Relaxed structures: F-43m AlP(110) on Fm-3m BaS(100)

6 cells of AlP(110) on 6 of BaS(100), with [1-1-1] along [011]; the film is strained by +1.3% and −4.5% in the plane and +0.9% along its normal. The learned potential PET-MAD placed the film on the substrate, for up to three pairs of terminations. DFT then relaxed up to 6 Å on each side of the interface, with the rest of the substrate held and the rest of the film rigid, and the same atoms of each slab alone.

The interface (60 Al, 36 Ba, 60 P and 36 S atoms), relaxed in r2SCAN+rVV10:
192
Lattice="9.034 0 0 0 13.551 0 0 0 50.4" pbc="T T F"
S 0.002 0.002 6.806
S 4.519 0.002 6.806
Ba 2.262 2.259 6.8
Ba 6.779 2.259 6.8
S 0.002 4.519 6.806
S 4.519 4.519 6.806
Ba 2.262 6.776 6.8
Ba 6.779 6.776 6.8
S 0.002 9.036 6.806
S 4.519 9.036 6.806
Ba 2.262 11.293 6.8
Ba 6.779 11.293 6.8
Ba 0.004 0.004 9.94
Ba 4.521 0.004 9.94
S 2.26 2.264 9.932
S 6.777 2.264 9.932
Ba 0.004 4.521 9.94
Ba 4.521 4.521 9.94
S 2.26 6.781 9.932
S 6.777 6.781 9.932
Ba 0.004 9.038 9.94
Ba 4.521 9.038 9.94
S 2.26 11.298 9.932
S 6.777 11.298 9.932
S 0 0 13.149
S 4.517 0 13.149
Ba 2.259 2.259 13.149
Ba 6.775 2.259 13.149
S 0 4.517 13.149
S 4.517 4.517 13.149
Ba 2.259 6.776 13.149
Ba 6.775 6.776 13.149
S 0 9.034 13.149
S 4.517 9.034 13.149
Ba 2.259 11.293 13.149
Ba 6.775 11.293 13.149
Ba 0 0 16.343
Ba 4.517 0 16.343
S 2.259 2.259 16.343
S 6.775 2.259 16.343
Ba 0 4.517 16.343
Ba 4.517 4.517 16.343
S 2.259 6.776 16.343
S 6.775 6.776 16.343
Ba 0 9.034 16.343
Ba 4.517 9.034 16.343
S 2.259 11.293 16.343
S 6.775 11.293 16.343
Ba 6.786 2.238 19.48
Ba 2.246 2.277 19.532
S 8.975 4.563 19.5
Ba 2.262 6.773 19.537
Ba 6.765 6.786 19.484
Ba 2.269 11.27 19.527
Ba 6.792 11.299 19.538
S 4.459 13.524 19.514
S 4.569 4.545 19.614
S 4.531 9.027 19.608
S 0.071 13.503 19.573
S 9.023 9.033 19.683
S 6.803 2.226 22.475
S 2.16 6.779 22.513
S 6.816 11.334 22.534
S 2.182 2.294 22.584
Ba 4.59 0.07 22.662
Ba 9.029 4.501 22.682
Ba 8.993 0.033 22.841
Ba 4.446 4.406 22.855
Ba 4.555 8.987 22.89
Ba 9.015 9.052 22.944
S 2.551 11.251 23.407
S 6.668 6.668 23.62
P 3.464 0.502 25.728
P 3.571 7.265 25.725
P 6.472 9.503 25.732
Al 2.611 11.832 25.682
P 6.446 2.807 25.757
P 0.476 5.044 25.824
Al 5.937 7.215 25.773
P 0.292 11.892 25.812
Al 5.621 0.746 26.41
Al 8.611 3.02 26.437
Al 2.666 5.287 26.387
Al 8.567 9.845 26.483
P 3.457 10.628 27.649
Al 2.938 8.328 27.73
Al 5.772 10.541 27.731
Al 2.841 1.503 27.765
Al 5.878 3.821 27.827
P 6.534 6.079 27.789
Al 8.834 6.09 27.828
P 0.523 1.529 27.909
P 3.552 3.77 27.889
P 0.587 8.323 27.875
P 6.511 12.809 27.923
Al 8.827 12.837 27.865
Al 2.852 11.679 29.724
P 3.5 0.417 29.78
Al 5.816 0.432 29.841
P 6.541 2.686 29.804
Al 8.861 2.704 29.844
P 0.523 4.961 29.791
Al 2.847 4.959 29.823
P 3.529 7.224 29.771
Al 5.853 7.202 29.771
P 6.514 9.478 29.755
Al 8.848 9.456 29.819
P 0.526 11.708 29.808
P 0.521 1.546 31.75
Al 2.835 1.549 31.749
P 3.532 3.805 31.75
Al 5.846 3.808 31.749
P 6.543 6.063 31.75
Al 8.857 6.066 31.749
P 0.521 8.322 31.75
Al 2.835 8.325 31.749
P 3.532 10.58 31.75
Al 5.846 10.583 31.749
P 6.543 12.839 31.75
Al 8.857 12.842 31.749
P 3.532 0.417 33.699
Al 5.846 0.42 33.698
P 6.543 2.675 33.699
Al 8.857 2.679 33.698
P 0.521 4.934 33.699
Al 2.835 4.937 33.698
P 3.532 7.193 33.699
Al 5.846 7.196 33.698
P 6.543 9.451 33.699
Al 8.857 9.454 33.698
P 0.521 11.71 33.699
Al 2.835 11.713 33.698
P 0.521 1.546 35.648
Al 2.835 1.549 35.648
P 3.532 3.805 35.648
Al 5.846 3.808 35.648
P 6.543 6.063 35.648
Al 8.857 6.066 35.648
P 0.521 8.322 35.648
Al 2.835 8.325 35.648
P 3.532 10.58 35.648
Al 5.846 10.583 35.648
P 6.543 12.839 35.648
Al 8.857 12.842 35.648
P 3.532 0.417 37.598
Al 5.846 0.42 37.597
P 6.543 2.675 37.598
Al 8.857 2.679 37.597
P 0.521 4.934 37.598
Al 2.835 4.937 37.597
P 3.532 7.193 37.598
Al 5.846 7.196 37.597
P 6.543 9.451 37.598
Al 8.857 9.454 37.597
P 0.521 11.71 37.598
Al 2.835 11.713 37.597
Al 2.828 1.567 39.517
Al 5.839 3.826 39.517
Al 8.851 6.084 39.517
Al 2.828 8.343 39.517
Al 5.839 10.601 39.517
Al 8.851 12.86 39.517
P 0.508 1.569 39.564
P 3.52 3.828 39.564
P 6.531 6.086 39.564
P 0.508 8.345 39.564
P 3.52 10.603 39.564
P 6.531 12.862 39.564
P 3.524 0.414 41.466
P 6.535 2.672 41.466
P 0.512 4.931 41.466
P 3.524 7.189 41.466
P 6.535 9.448 41.466
P 0.512 11.706 41.466
Al 5.837 0.411 41.574
Al 8.848 2.669 41.574
Al 2.826 4.928 41.574
Al 5.837 7.186 41.574
Al 8.848 9.445 41.574
Al 2.826 11.703 41.574
Al 2.597 1.889 42.998
Al 5.608 4.147 42.998
Al 8.62 6.405 42.998
Al 2.597 8.664 42.998
Al 5.608 10.923 42.998
Al 8.62 13.181 42.998
P 0.423 1.672 43.63
P 3.434 3.931 43.63
P 6.445 6.189 43.63
P 0.423 8.448 43.63
P 3.434 10.706 43.63
P 6.445 12.965 43.63

The strained slab of F-43m AlP(110) alone (60 Al and 60 P atoms), relaxed in r2SCAN+rVV10:
120
Lattice="9.034 0 0 0 13.551 0 0 0 32" pbc="T T F"
P 3.445 0.539 7.024
P 6.456 2.797 7.024
P 0.433 5.056 7.024
P 3.445 7.314 7.024
P 6.456 9.573 7.024
P 0.434 11.832 7.024
Al 5.629 0.744 7.65
Al 8.639 3.002 7.65
Al 2.617 5.261 7.65
Al 5.629 7.52 7.65
Al 8.64 9.778 7.65
Al 2.618 12.037 7.65
Al 2.841 1.528 9.083
Al 5.852 3.786 9.083
Al 8.863 6.045 9.083
Al 2.841 8.303 9.084
Al 5.852 10.562 9.083
Al 8.864 12.821 9.083
P 0.522 1.533 9.196
P 3.533 3.792 9.196
P 6.544 6.05 9.196
P 0.522 8.309 9.196
P 3.533 10.567 9.196
P 6.545 12.826 9.196
P 3.525 0.436 11.102
Al 5.849 0.428 11.148
P 6.535 2.695 11.101
Al 8.86 2.687 11.148
Al 2.838 4.945 11.148
P 0.513 4.953 11.101
P 3.524 7.211 11.102
Al 5.849 7.204 11.148
P 6.535 9.47 11.102
Al 8.86 9.463 11.148
P 0.513 11.729 11.101
Al 2.838 11.721 11.148
P 0.527 1.541 13.078
Al 2.841 1.544 13.077
P 3.538 3.8 13.078
Al 5.852 3.803 13.077
P 6.55 6.058 13.078
Al 8.864 6.061 13.077
P 0.527 8.316 13.078
Al 2.841 8.319 13.077
P 3.538 10.575 13.078
Al 5.852 10.578 13.077
P 6.55 12.834 13.078
Al 8.864 12.836 13.077
P 3.538 0.412 15.027
Al 5.852 0.415 15.027
P 6.55 2.67 15.027
Al 8.864 2.673 15.027
P 0.527 4.929 15.027
Al 2.841 4.932 15.027
P 3.538 7.187 15.027
Al 5.852 7.19 15.027
P 6.55 9.446 15.027
Al 8.864 9.449 15.027
P 0.527 11.704 15.027
Al 2.841 11.707 15.027
P 0.527 1.541 16.977
Al 2.841 1.544 16.976
P 3.538 3.8 16.977
Al 5.852 3.803 16.976
P 6.55 6.058 16.977
Al 8.864 6.061 16.976
P 0.527 8.316 16.977
Al 2.841 8.319 16.976
P 3.538 10.575 16.977
Al 5.852 10.578 16.976
P 6.55 12.834 16.977
Al 8.864 12.836 16.976
P 3.538 0.412 18.926
Al 5.852 0.415 18.925
P 6.55 2.67 18.926
Al 8.864 2.673 18.925
P 0.527 4.929 18.926
Al 2.841 4.932 18.925
P 3.538 7.187 18.926
Al 5.852 7.19 18.925
P 6.55 9.446 18.926
Al 8.864 9.449 18.925
P 0.527 11.704 18.926
Al 2.841 11.707 18.925
Al 2.834 1.562 20.846
Al 5.845 3.82 20.846
Al 8.857 6.079 20.846
Al 2.834 8.337 20.846
Al 5.845 10.596 20.846
Al 8.857 12.854 20.846
P 0.514 1.564 20.892
P 3.526 3.822 20.892
P 6.537 6.081 20.892
P 0.514 8.339 20.892
P 3.526 10.598 20.892
P 6.537 12.856 20.892
P 3.53 0.408 22.794
P 6.541 2.667 22.794
P 0.518 4.925 22.794
P 3.53 7.184 22.794
P 6.541 9.442 22.794
P 0.518 11.701 22.794
Al 5.843 0.406 22.903
Al 8.854 2.664 22.903
Al 2.832 4.923 22.903
Al 5.843 7.181 22.903
Al 8.854 9.44 22.903
Al 2.832 11.698 22.903
Al 2.603 1.883 24.327
Al 5.614 4.142 24.327
Al 8.626 6.4 24.327
Al 2.603 8.659 24.327
Al 5.614 10.917 24.327
Al 8.626 13.176 24.327
P 0.429 1.667 24.958
P 3.44 3.926 24.958
P 6.451 6.184 24.958
P 0.429 8.443 24.958
P 3.44 10.701 24.958
P 6.451 12.96 24.958
